Relaxed structures: Im-3m Ir3Ge7(110) on Cmc21 Mg2PN3(100)

2 cells of Ir3Ge7(110) on 4 of Mg2PN3(100), with [1-11] along [01-1]; the film is strained by +1.9% and −2.6% in the plane and +0.4% along its normal. The learned potential PET-MAD placed the film on the substrate, for up to three pairs of terminations. DFT then relaxed up to 6 Å on each side of the interface, with the rest of the substrate held and the rest of the film rigid, and the same atoms of each slab alone.

The interface (56 Ge, 24 Ir, 64 Mg, 96 N and 32 P atoms), relaxed in r2SCAN+rVV10:
272
Lattice="4.6866 5.6369 0 -9.3732 11.2738 0 0 0 44.8" pbc="T T F"
Mg 0.037 3.744 6.978
Mg -2.306 7.534 6.977
Mg 2.381 7.534 6.977
Mg -4.649 9.381 6.978
Mg 0.037 9.381 6.978
Mg -6.992 13.171 6.977
Mg -2.306 13.171 6.977
Mg -4.649 15.018 6.978
N -0.215 1.73 7.081
N -2.558 3.909 7.082
N 2.129 3.909 7.082
N -4.902 7.367 7.081
N -0.215 7.367 7.081
N -7.244 9.546 7.082
N -2.558 9.546 7.082
N -4.902 13.004 7.081
P 0.104 0.933 8.447
P -2.24 4.706 8.449
P 2.447 4.706 8.449
P -4.583 6.57 8.447
P 0.104 6.57 8.447
P -6.926 10.343 8.449
P -2.24 10.343 8.449
P -4.583 12.207 8.447
N -0.573 5.025 8.472
N 4.113 5.025 8.472
N -2.916 6.251 8.472
N 1.771 6.251 8.472
N -5.26 10.662 8.472
N -0.573 10.662 8.472
N -7.603 11.888 8.472
N -2.916 11.888 8.472
N -0.231 1.713 9.837
N -2.575 3.925 9.837
N 2.111 3.925 9.837
N -4.918 7.35 9.837
N -0.231 7.35 9.837
N -7.262 9.562 9.837
N -2.575 9.562 9.837
N -4.917 12.987 9.837
Mg -0.009 3.761 10.063
Mg -2.352 7.513 10.065
Mg 2.335 7.513 10.065
Mg -4.696 9.398 10.063
Mg -0.009 9.398 10.063
Mg -7.039 13.15 10.065
Mg -2.352 13.15 10.065
Mg -4.696 15.035 10.063
Mg -0.007 0.936 11.739
Mg -2.35 4.701 11.739
Mg 2.336 4.701 11.739
Mg -4.694 6.573 11.739
Mg -0.007 6.573 11.739
Mg -7.037 10.338 11.739
Mg -2.35 10.338 11.739
Mg -4.694 12.21 11.739
N -0.237 4.527 11.961
N -2.58 6.746 11.961
N 2.107 6.747 11.961
N -4.923 10.164 11.961
N -0.237 10.164 11.961
N -7.266 12.383 11.961
N -2.58 12.383 11.961
N -4.923 15.801 11.961
N -0.58 2.199 13.324
N 1.763 3.438 13.324
P 0.101 3.732 13.324
P -2.243 7.542 13.324
P 2.444 7.542 13.324
N -5.267 7.836 13.324
N -0.58 7.836 13.324
N -2.923 9.075 13.324
N 1.763 9.075 13.324
P -4.586 9.368 13.324
P 0.101 9.368 13.324
P -6.929 13.179 13.324
P -2.243 13.179 13.324
N -5.267 13.472 13.324
N -2.923 14.712 13.324
P -4.586 15.005 13.324
N -0.237 4.527 14.687
N -2.58 6.746 14.687
N 2.107 6.747 14.687
N -4.923 10.164 14.687
N -0.237 10.164 14.687
N -7.266 12.383 14.687
N -2.58 12.383 14.687
N -4.923 15.801 14.687
Mg -0.007 0.936 14.909
Mg -2.35 4.701 14.909
Mg 2.336 4.701 14.909
Mg -4.694 6.573 14.909
Mg -0.007 6.573 14.909
Mg -7.037 10.338 14.909
Mg -2.35 10.338 14.909
Mg -4.694 12.21 14.909
Mg -0.007 3.755 16.588
Mg -2.35 7.519 16.588
Mg 2.336 7.519 16.588
Mg -4.694 9.392 16.588
Mg -0.007 9.392 16.588
Mg -7.037 13.156 16.588
Mg -2.35 13.156 16.588
Mg -4.694 15.029 16.588
N -0.237 1.709 16.811
N -2.58 3.928 16.811
N 2.107 3.928 16.811
N -4.923 7.346 16.811
N -0.237 7.346 16.811
N -7.266 9.565 16.811
N -2.58 9.565 16.811
N -4.923 12.983 16.811
P 0.101 0.913 18.174
P -2.243 4.724 18.174
P 2.444 4.724 18.174
N -0.58 5.017 18.174
N 4.107 5.017 18.174
N -2.923 6.257 18.174
N 1.763 6.257 18.174
P -4.586 6.55 18.174
P 0.101 6.55 18.174
P -6.929 10.361 18.174
P -2.243 10.361 18.174
N -5.267 10.654 18.174
N -0.58 10.654 18.174
N -7.61 11.894 18.174
N -2.923 11.894 18.174
P -4.586 12.187 18.174
N -0.237 1.709 19.537
N -2.58 3.928 19.537
N 2.107 3.928 19.537
N -4.923 7.346 19.537
N -0.237 7.346 19.537
N -7.266 9.565 19.537
N -2.58 9.565 19.537
N -4.923 12.983 19.537
Mg -2.357 7.526 19.744
Mg -4.685 15.018 19.718
Mg -0.024 3.76 19.764
Mg 2.339 7.522 19.754
Mg -4.686 9.385 19.75
Mg -0.008 9.392 19.75
Mg -2.353 13.145 19.774
Mg -7.042 13.163 19.752
Mg 2.363 4.699 21.426
Mg -0.007 6.589 21.447
Mg -7.03 10.355 21.413
Mg -0.006 0.934 21.462
Mg -2.406 4.739 21.466
Mg -4.728 6.584 21.462
Mg -2.348 10.288 21.494
Mg -4.689 12.204 21.465
N -2.624 6.821 21.636
N -0.207 10.161 21.639
N -7.267 12.409 21.648
N -4.904 15.798 21.563
N -0.279 4.539 21.676
N 2.121 6.744 21.665
N -4.9 10.124 21.668
N -2.546 12.342 21.712
P -4.571 15.047 22.949
N 1.751 3.481 23.043
P 0.086 3.732 23.015
P -2.245 7.529 23.04
P 2.434 7.557 23.016
N -0.588 7.861 23.01
P 0.097 9.391 23.035
P -6.928 13.202 23.023
N -5.267 13.525 22.998
N -2.91 14.697 22.964
N -0.584 2.188 23.089
N -5.268 7.82 23.146
N 1.766 9.071 23.058
P -4.599 9.363 23.059
P -2.242 13.183 23.053
N -2.947 9.085 23.18
N -2.466 6.635 24.346
N -5.098 10.277 24.314
N -4.813 15.935 24.254
N -0.327 4.53 24.387
N 2.012 6.687 24.353
N -0.209 10.217 24.372
N -7.197 12.421 24.385
N -2.685 12.372 24.432
Mg -7.282 10.403 24.513
Mg 2.561 4.666 24.618
Mg -4.49 6.553 24.659
Mg -0.313 6.592 24.654
Mg -4.92 12.379 24.719
Mg 0.112 1.002 24.776
Mg -2.49 4.616 24.781
Mg -2.231 10.218 24.843
Ge 0.173 3.549 26.009
Ge 1.866 7.469 26.129
Ge -5.027 10.078 26.216
Ge -2.417 12.895 26.297
Ge -7.28 9.524 27.045
Ge -4.621 7.187 27.286
Ge 2.464 4.451 27.36
Ge 0.693 10.391 27.417
Ge -6.182 13.275 27.359
Ge -1.027 8.537 27.497
Ge -8.137 11.721 27.522
Ir -1.768 3.724 27.572
Ge -0.147 5.675 27.558
Ir -3.307 9.242 27.647
Ir -4.152 11.923 27.603
Ir 3.589 6.631 27.667
Ge -2.252 11.112 28.964
Ge 0.062 2.735 29.056
Ge 1.843 7.65 29.108
Ge -5.184 10.299 29.114
Ir -7.637 9.9 29.515
Ge -4.44 13.546 29.454
Ir 2.506 3.269 29.588
Ge -2.212 5.143 29.577
Ge 4.101 5.162 29.623
Ir -4.556 6.074 29.578
Ir -0.56 7.046 29.567
Ge -2.905 7.937 29.66
Ge -6.125 7.984 30.434
Ge 0.989 5.162 30.524
Ge -7.207 12.214 30.545
Ge -0.225 9.385 30.59
Ir 0.601 2.837 31.546
Ge -1.752 3.766 31.616
Ge 3.676 6.567 31.628
Ir 1.303 7.496 31.567
Ge -3.378 9.402 31.637
Ir -5.754 10.302 31.574
Ir -1.746 11.283 31.551
Ge -4.115 12.229 31.573
Ge -4.016 6.205 32.103
Ge -1.106 6.923 32.1
Ge -6.359 14.661 32.103
Ge -3.45 15.378 32.1
Ir 4.095 5.095 33.609
Ir -2.191 5.218 33.606
Ir -2.935 7.914 33.609
Ir -4.534 13.674 33.606
Ge 0.965 1.404 33.676
Ge 0.138 4.211 33.675
Ge 1.767 6.099 33.677
Ge -5.263 8.917 33.677
Ge 0.949 8.906 33.673
Ge -1.378 9.86 33.676
Ge -6.081 11.724 33.673
Ge -2.205 12.666 33.675
Ge -3.991 6.212 35.149
Ge -1.127 6.906 35.148
Ge -6.334 14.667 35.149
Ge -3.47 15.361 35.148
Ir 0.634 2.835 35.649
Ir 1.276 7.485 35.649
Ir -5.754 10.303 35.649
Ir -1.709 11.29 35.649
Ge 3.643 6.638 35.834
Ge -3.387 9.456 35.834
Ge -1.732 3.681 35.855
Ge -4.076 12.136 35.855
Ge -0.212 9.382 36.942
Ge -7.242 12.2 36.942
Ge 0.956 5.159 36.978
Ge -6.074 7.977 36.978
Ir 2.577 3.301 37.488
Ir -4.453 6.12 37.488
Ir -0.673 7.01 37.488
Ir -7.703 9.829 37.488
Ge 4.14 5.096 37.812
Ge -2.237 5.213 37.847
Ge -2.89 7.915 37.812
Ge -4.58 13.668 37.847

The strained slab of Im-3m Ir3Ge7(110) alone (56 Ge and 24 Ir atoms), relaxed in r2SCAN+rVV10:
80
Lattice="4.6866 5.6369 0 -9.3732 11.2738 0 0 0 25.6" pbc="T T F"
Ge -0.182 2.692 6.853
Ge -2.527 11.146 6.851
Ge 1.741 7.475 7.157
Ge -5.29 10.293 7.157
Ge 2.38 4.495 8.206
Ge -3.906 4.889 8.222
Ge -4.65 7.313 8.206
Ge -6.249 13.345 8.222
Ge -0.062 5.417 8.442
Ge -2.405 13.871 8.443
Ir -1.778 3.67 8.534
Ir 3.665 6.598 8.54
Ir -3.365 9.416 8.539
Ir -4.121 12.125 8.534
Ge -1.022 8.741 8.553
Ge -8.052 11.56 8.554
Ge 0.084 2.704 9.952
Ge 1.84 7.58 9.96
Ge -5.19 10.398 9.959
Ge -2.259 11.159 9.952
Ir -0.587 7.029 10.426
Ir -7.617 9.848 10.425
Ir 2.495 3.228 10.519
Ge -2.203 5.131 10.497
Ge 4.085 5.124 10.498
Ir -4.535 6.047 10.519
Ge -2.944 7.942 10.498
Ge -4.546 13.587 10.496
Ge 0.971 5.138 11.399
Ge -6.059 7.956 11.399
Ge -0.206 9.353 11.484
Ge -7.236 12.171 11.485
Ir 1.302 7.463 12.443
Ir -5.728 10.282 12.442
Ir 0.6 2.804 12.463
Ge -1.75 3.738 12.52
Ge 3.675 6.532 12.522
Ge -3.354 9.35 12.522
Ir -1.744 11.259 12.463
Ge -4.093 12.194 12.52
Ge -4.004 6.186 13.011
Ge -1.095 6.903 13.009
Ge -6.347 14.641 13.011
Ge -3.438 15.358 13.009
Ir 4.107 5.076 14.518
Ir -2.179 5.199 14.514
Ir -2.923 7.894 14.518
Ir -4.522 13.654 14.514
Ge 0.977 1.385 14.584
Ge 0.15 4.191 14.584
Ge 1.779 6.079 14.585
Ge -5.251 8.898 14.585
Ge 0.96 8.886 14.581
Ge -1.366 9.84 14.584
Ge -6.069 11.704 14.581
Ge -2.193 12.647 14.584
Ge -3.979 6.192 16.058
Ge -1.115 6.886 16.057
Ge -6.322 14.648 16.058
Ge -3.458 15.342 16.057
Ir 0.646 2.815 16.558
Ir 1.287 7.465 16.558
Ir -5.742 10.284 16.558
Ir -1.697 11.27 16.558
Ge 3.654 6.618 16.743
Ge -3.375 9.437 16.743
Ge -1.721 3.661 16.763
Ge -4.064 12.116 16.763
Ge 0.968 5.139 17.887
Ge -6.062 7.958 17.887
Ge -0.2 9.362 17.851
Ge -7.23 12.181 17.851
Ir 2.589 3.282 18.397
Ir -4.441 6.1 18.397
Ir -0.661 6.991 18.396
Ir -7.691 9.809 18.396
Ge 4.152 5.077 18.721
Ge -2.878 7.895 18.721
Ge -2.225 5.194 18.755
Ge -4.569 13.649 18.755
